Relaxed point defects in Er4Zr3O12 (P-1)

Each is one defect in a periodic cell, named by the atoms that it adds and removes. Nearby atoms may have rearranged, and its site needn't be the most stable one. Unless it was free, the lattice is the bulk crystal's, which may come from another functional.

W in place of one Zr atom (Er16O48WZr11, atomic moments summing to 2 μB), loosely relaxed in HSE06:
76
Lattice="7.3194 -6.2343 0.0047 7.2576 1.2885 -6.2786 10.5214 4.9459 6.2742" pbc="T T T"
O 14.001 -3.138 -5.569
Er 11.72 -3.256 -5.448
O 10.122 -1.543 -5.162
O 7.524 0.34 -4.369
Zr 8.296 -1.605 -4.221
Zr 14.585 -1.616 -4.223
Er 11.38 -0.055 -3.844
O 11.363 -4.339 -3.572
O 12.492 -1.944 -3.65
O 10.318 1.898 -3.565
O 8.374 -2.996 -2.664
O 14.647 -3.008 -2.667
O 9.495 -0.606 -2.727
O 15.763 -0.616 -2.73
O 13.606 3.226 -2.664
Er 8.425 1.341 -2.469
Er 9.456 -4.888 -2.441
Er 14.698 1.338 -2.445
Zr 12.55 -3.34 -2.085
Zr 11.508 2.899 -2.074
O 5.99 0.927 -1.936
O 12.265 0.925 -1.933
O 18.543 0.924 -1.931
O 10.735 -3.415 -1.128
O 9.69 2.828 -1.126
O 15.956 2.824 -1.116
Er 9.154 -1.696 -0.849
Er 15.427 -1.702 -0.841
Er 14.399 4.537 -0.843
O 6.897 -1.868 -0.695
O 13.162 -1.853 -0.738
O 19.447 -1.851 -0.73
O 1.907 0.519 -0.373
O 8.236 0.503 -0.389
O 14.517 0.496 -0.379
O 20.803 0.488 -0.369
W 7.32 -6.233 0.004
Zr 6.276 0.006 0.003
Zr 12.55 0.001 0
Zr 18.824 -0.004 -0.004
O 4.297 -0.486 0.367
O 10.584 -0.494 0.378
O 16.864 -0.502 0.388
O 23.193 -0.517 0.371
O 5.653 1.852 0.729
O 11.938 1.855 0.737
O 18.203 1.869 0.695
Er 10.701 -4.535 0.842
Er 9.672 1.703 0.84
Er 15.945 1.697 0.849
O 9.143 -2.823 1.115
O 15.411 -2.827 1.125
O 14.366 3.417 1.128
O 6.556 -0.922 1.93
O 12.835 -0.924 1.932
O 19.111 -0.925 1.935
Zr 13.593 -2.898 2.072
Zr 12.55 3.341 2.083
Er 10.401 -1.337 2.443
Er 15.644 4.891 2.44
Er 16.675 -1.339 2.468
O 11.495 -3.225 2.664
O 9.337 0.617 2.729
O 15.605 0.608 2.726
O 10.453 3.009 2.665
O 16.726 2.998 2.663
O 14.782 -1.896 3.563
O 12.608 1.946 3.648
O 13.737 4.341 3.571
Er 13.72 0.058 3.842
Zr 10.514 1.618 4.223
Zr 16.804 1.607 4.22
O 17.576 -0.339 4.367
O 14.978 1.545 5.161
Er 13.379 3.257 5.447
O 11.099 3.141 5.568

W in place of one Zr atom (Er16O48WZr11, charge -1, atomic moments summing to 2.9 μB), loosely relaxed in HSE06:
76
Lattice="7.3194 -6.2343 0.0047 7.2576 1.2885 -6.2786 10.5214 4.9459 6.2742" pbc="T T T"
O 13.947 -3.048 -5.577
Er 11.722 -3.272 -5.439
O 10.121 -1.529 -5.156
O 7.512 0.321 -4.339
Zr 8.297 -1.606 -4.226
Zr 14.563 -1.631 -4.236
Er 11.377 -0.059 -3.839
O 12.474 -1.932 -3.607
O 10.316 1.899 -3.565
O 11.361 -4.328 -3.54
O 8.381 -2.987 -2.655
O 14.641 -3.012 -2.666
O 9.498 -0.598 -2.721
O 15.774 -0.613 -2.715
O 13.606 3.217 -2.678
Er 8.42 1.339 -2.473
Er 9.453 -4.894 -2.441
Er 14.715 1.339 -2.446
Zr 12.541 -3.334 -2.067
Zr 11.513 2.903 -2.075
O 5.989 0.933 -1.927
O 12.266 0.926 -1.932
O 18.537 0.925 -1.928
O 10.731 -3.392 -1.112
O 9.695 2.835 -1.126
O 15.959 2.819 -1.118
Er 9.156 -1.692 -0.853
Er 15.43 -1.703 -0.845
Er 14.423 4.551 -0.829
O 13.172 -1.852 -0.718
O 19.462 -1.859 -0.723
O 6.902 -1.838 -0.72
O 2.002 0.48 -0.435
O 8.239 0.515 -0.387
O 14.515 0.494 -0.378
O 20.781 0.506 -0.383
W 0.001 0.001 -0.001
Zr 6.276 0.009 0.007
Zr 12.55 0.001 -0.001
Zr 18.823 -0.008 -0.008
O 4.319 -0.504 0.382
O 10.585 -0.492 0.377
O 16.861 -0.513 0.386
O 23.098 -0.478 0.434
O 18.198 1.839 0.72
O 5.638 1.861 0.723
O 11.929 1.854 0.717
Er 10.677 -4.55 0.828
Er 9.671 1.705 0.844
Er 15.944 1.694 0.852
O 9.142 -2.817 1.117
O 15.405 -2.834 1.124
O 14.369 3.393 1.111
O 6.563 -0.923 1.928
O 12.834 -0.924 1.931
O 19.111 -0.931 1.926
Zr 13.587 -2.9 2.075
Zr 12.559 3.336 2.066
Er 10.386 -1.336 2.446
Er 15.647 4.894 2.44
Er 16.68 -1.337 2.471
O 11.493 -3.215 2.677
O 9.325 0.614 2.713
O 15.602 0.599 2.72
O 10.458 3.014 2.664
O 16.719 2.988 2.655
O 13.739 4.33 3.538
O 14.785 -1.898 3.564
O 12.626 1.933 3.605
Er 13.724 0.059 3.839
Zr 10.537 1.633 4.234
Zr 16.802 1.607 4.226
O 17.588 -0.32 4.338
O 14.978 1.531 5.155
Er 13.378 3.274 5.437
O 11.153 3.05 5.575

W in place of one Zr atom (Er16O48WZr11, charge -2), loosely relaxed in HSE06:
76
Lattice="7.3194 -6.2343 0.0047 7.2576 1.2885 -6.2786 10.5214 4.9459 6.2742" pbc="T T T"
W 14.601 -4.647 -5.961
Er 11.717 -3.267 -5.445
O 10.159 -1.562 -5.137
O 7.586 0.299 -4.354
Zr 14.67 -2.038 -4.247
Zr 8.311 -1.642 -4.213
Er 11.479 -0.078 -3.861
O 12.586 -2.008 -3.677
O 11.281 -4.324 -3.563
O 10.407 1.863 -3.528
O 15.769 -0.681 -2.73
O 9.552 -0.626 -2.723
O 13.633 3.213 -2.663
O 8.37 -3.014 -2.641
Er 8.461 1.337 -2.528
Er 14.696 1.269 -2.486
Er 9.423 -4.909 -2.413
O 14.663 -3.046 -2.449
Zr 12.527 -3.381 -2.075
Zr 11.542 2.882 -2.044
O 5.944 0.933 -1.949
O 12.307 0.904 -1.914
O 18.538 0.939 -1.901
O 10.713 -3.428 -1.112
O 9.742 2.84 -1.103
O 15.959 2.823 -1.088
O 6.884 -1.693 -0.892
Er 9.136 -1.662 -0.852
Er 15.406 -1.696 -0.816
Er 14.447 4.545 -0.829
O 19.496 -1.856 -0.708
O 13.11 -1.832 -0.73
O 1.933 0.508 -0.353
O 14.53 0.478 -0.357
O 20.805 0.483 -0.369
O 8.238 0.562 -0.398
Zr 6.277 0.018 0.043
Zr 12.552 -0.006 0.013
Zr 18.83 -0.022 -0.006
O 6.635 -4.059 0.186
O 4.287 -0.49 0.372
O 10.573 -0.461 0.39
O 16.876 -0.51 0.411
O 23.206 -0.426 0.384
O 18.227 1.83 0.724
O 5.608 1.903 0.713
O 11.944 1.872 0.74
Er 10.627 -4.545 0.866
Er 9.67 1.705 0.857
Er 15.966 1.702 0.879
O 9.168 -2.778 1.094
O 15.398 -2.832 1.146
O 14.381 3.437 1.133
O 12.833 -0.925 1.946
O 19.11 -0.938 1.941
O 6.521 -0.843 1.9
Zr 13.571 -2.91 2.084
Zr 12.569 3.352 2.089
Er 15.691 4.94 2.441
Er 10.355 -1.335 2.46
Er 16.687 -1.327 2.511
O 16.73 2.998 2.629
O 11.486 -3.213 2.72
O 9.323 0.614 2.743
O 15.607 0.605 2.749
O 10.448 3.016 2.701
O 14.78 -1.891 3.578
O 12.603 1.95 3.637
O 13.741 4.339 3.576
Er 13.709 0.065 3.854
Zr 16.796 1.584 4.304
Zr 10.536 1.681 4.298
O 17.591 -0.379 4.375
O 14.905 1.553 5.135
Er 13.344 3.268 5.467
O 11.126 3.114 5.667

W in place of one Zr atom (Er16O48WZr11, charge -3, atomic moments summing to 1 μB), relaxed in HSE06:
76
Lattice="7.3194 -6.2343 0.0047 7.2576 1.2885 -6.2786 10.5214 4.9459 6.2742" pbc="T T T"
W 14.676 -4.533 -5.621
Er 11.733 -3.267 -5.443
O 10.198 -1.56 -5.112
Zr 14.663 -2.103 -4.237
Zr 8.334 -1.644 -4.245
O 7.515 0.26 -4.246
Er 11.492 -0.064 -3.866
O 12.574 -1.979 -3.664
O 11.222 -4.314 -3.571
O 10.457 1.875 -3.499
O 15.757 -0.683 -2.719
O 9.569 -0.592 -2.725
O 8.396 -2.935 -2.621
O 13.645 3.22 -2.639
Er 14.686 1.264 -2.488
Er 8.507 1.379 -2.533
Er 9.359 -4.896 -2.422
O 14.63 -3.059 -2.374
Zr 12.491 -3.38 -2.101
Zr 11.569 2.872 -1.991
O 5.844 0.921 -1.91
O 12.326 0.901 -1.907
O 18.536 0.937 -1.896
O 10.686 -3.45 -1.101
O 15.983 2.827 -1.101
O 9.743 2.858 -1.1
O 6.85 -1.677 -0.891
Er 9.104 -1.643 -0.864
O 13.056 -1.809 -0.753
Er 15.369 -1.693 -0.818
Er 14.506 4.584 -0.809
O 19.566 -1.888 -0.655
O 18.545 3.996 -0.51
O 20.824 0.472 -0.393
O 8.208 0.583 -0.411
O 1.812 0.511 -0.309
O 14.519 0.481 -0.345
Zr 6.24 0.033 0.031
Zr 12.536 -0.013 0.01
Zr 18.85 -0.044 -0.003
O 6.577 -4.05 0.158
O 4.238 -0.475 0.354
O 16.882 -0.54 0.355
O 10.556 -0.442 0.387
O 23.256 -0.372 0.495
O 5.57 1.918 0.744
O 11.898 1.899 0.661
Er 9.637 1.705 0.845
Er 10.581 -4.527 0.885
Er 15.979 1.701 0.865
O 18.254 1.678 0.903
O 15.36 -2.847 1.128
O 9.165 -2.74 1.09
O 14.398 3.438 1.124
O 19.135 -0.962 1.896
O 12.811 -0.945 1.938
O 6.477 -0.763 1.91
Zr 12.559 3.351 2.016
Zr 13.553 -2.927 2.105
Er 10.328 -1.352 2.446
Er 16.671 -1.304 2.452
Er 15.638 4.921 2.495
O 16.706 2.983 2.618
O 9.299 0.591 2.711
O 15.521 0.604 2.68
O 10.432 3.029 2.687
O 11.48 -3.201 2.779
O 12.606 1.918 3.511
O 14.799 -1.892 3.574
O 13.683 4.337 3.581
Er 13.702 0.054 3.824
O 17.62 -0.249 4.089
Zr 10.558 1.645 4.24
Zr 16.787 1.591 4.251
O 14.873 1.543 5.095
Er 13.373 3.19 5.441

W in place of one Zr atom (Er16O48WZr11, charge -4), loosely relaxed in HSE06:
76
Lattice="7.3194 -6.2343 0.0047 7.2576 1.2885 -6.2786 10.5214 4.9459 6.2742" pbc="T T T"
W 14.732 -4.477 -5.528
Er 11.727 -3.271 -5.439
O 10.2 -1.555 -5.11
Zr 14.687 -2.223 -4.31
Zr 8.345 -1.655 -4.226
O 7.489 0.182 -4.246
Er 11.514 -0.067 -3.865
O 12.57 -1.994 -3.676
O 11.211 -4.324 -3.572
O 10.502 1.875 -3.488
O 9.592 -0.589 -2.722
O 15.809 -0.644 -2.669
O 8.393 -2.927 -2.589
Er 8.496 1.394 -2.621
O 13.654 3.225 -2.624
Er 14.695 1.26 -2.484
Er 9.361 -4.889 -2.417
O 14.611 -3.063 -2.318
Zr 12.497 -3.373 -2.11
Zr 11.578 2.863 -1.97
O 5.812 0.911 -1.905
O 12.343 0.896 -1.898
O 18.547 0.939 -1.897
O 10.686 -3.455 -1.099
O 15.994 2.827 -1.1
O 9.75 2.874 -1.101
O 6.843 -1.679 -0.87
Er 9.098 -1.622 -0.86
O 13.03 -1.791 -0.76
Er 15.362 -1.689 -0.827
Er 14.531 4.601 -0.794
O 19.587 -1.886 -0.637
O 18.572 3.933 -0.535
O 20.828 0.469 -0.397
O 8.197 0.584 -0.415
O 1.799 0.517 -0.296
O 14.516 0.488 -0.324
Zr 6.236 0.045 0.029
Zr 12.534 -0.01 0.014
Zr 18.852 -0.045 -0.004
O 6.49 -4.079 0.097
O 4.229 -0.476 0.351
O 16.888 -0.539 0.355
O 10.551 -0.427 0.391
O 23.278 -0.363 0.525
O 11.885 1.918 0.626
O 5.562 1.94 0.741
Er 9.621 1.705 0.822
Er 10.571 -4.521 0.897
Er 15.987 1.702 0.872
O 18.26 1.661 0.929
O 15.352 -2.846 1.128
O 9.185 -2.728 1.088
O 14.406 3.438 1.122
O 19.151 -0.954 1.887
O 12.811 -0.949 1.94
O 6.452 -0.683 1.925
Zr 12.558 3.358 1.995
Zr 13.549 -2.934 2.119
Er 16.662 -1.302 2.438
Er 10.321 -1.357 2.455
Er 15.647 4.914 2.499
O 16.688 2.958 2.637
O 9.298 0.599 2.698
O 15.502 0.594 2.672
O 10.432 3.041 2.67
O 11.487 -3.195 2.801
O 12.601 1.904 3.461
O 14.807 -1.89 3.582
O 13.664 4.33 3.58
Er 13.694 0.053 3.821
O 17.629 -0.232 4.026
Zr 10.561 1.641 4.213
Zr 16.773 1.581 4.266
O 14.835 1.553 5.076
Er 13.373 3.187 5.44
